Relaxed crystal structures

Ca6Mg2O (Fm-3m), relaxed in r2SCAN:
{"group": "Fm-3m", "cell": {"a": 10.242}, "sites": [["Ca", "24e", 0.2403, 0, 0], ["Mg", "8c", 0.25, 0.25, 0.25], ["O", "4a", 0, 0, 0]]}

Ca4MgPb3 (I4/mcm), relaxed in r2SCAN:
{"group": "I4/mcm", "cell": {"a": 12.404, "c": 6.151}, "sites": [["Ca", "16k", 0.0821, 0.2176, 0], ["Mg", "4b", 0, 0.5, 0.25], ["Pb", "4a", 0, 0, 0.25], ["Pb", "8h", 0.1526, 0.6526, 0]]}

Ca4MgPb3 (Im-3m), relaxed in r2SCAN:
{"group": "Im-3m", "cell": {"a": 7.822}, "sites": [["Ca", "8c", 0.25, 0.25, 0.25], ["Mg", "2a", 0, 0, 0], ["Pb", "6b", 0, 0.5, 0.5]]}

Ca4Mg3In (R-3m), relaxed in r2SCAN:
{"group": "R-3m", "cell": {"a": 5.54, "c": 27.304}, "sites": [["Ca", "6c", 0, 0, 0.1278], ["Ca", "6c", 0, 0, 0.3781], ["Mg", "3a", 0, 0, 0], ["Mg", "6c", 0, 0, 0.2533], ["In", "3b", 0, 0, 0.5]]}

BaCaMg (I4mm), relaxed in r2SCAN:
{"group": "I4mm", "cell": {"a": 4.201, "c": 14.439}, "sites": [["Ba", "2a", 0, 0, 0], ["Ca", "2a", 0, 0, 0.281], ["Mg", "2a", 0, 0, 0.6615]]}

Ca6Mg2N (Fm-3m), relaxed in r2SCAN:
{"group": "Fm-3m", "cell": {"a": 10.315}, "sites": [["Ca", "24e", 0.2353, 0, 0], ["Mg", "8c", 0.25, 0.25, 0.25], ["N", "4a", 0, 0, 0]]}

SrCa2Mg (P4mm), relaxed in r2SCAN:
{"group": "P4mm", "cell": {"a": 4.092, "c": 9.642}, "sites": [["Sr", "1a", 0, 0, 0], ["Ca", "1a", 0, 0, 0.4193], ["Ca", "1b", 0.5, 0.5, 0.6918], ["Mg", "1b", 0.5, 0.5, 0.2291]]}

SrCa2Mg (Cmcm), relaxed in r2SCAN:
{"group": "Cmcm", "cell": {"a": 4.299, "b": 13.783, "c": 11.203}, "sites": [["Ca", "8f", 0, 0.1419, 0.0451], ["Sr", "4c", 0, 0.451, 0.25], ["Mg", "4c", 0, 0.7403, 0.25]]}
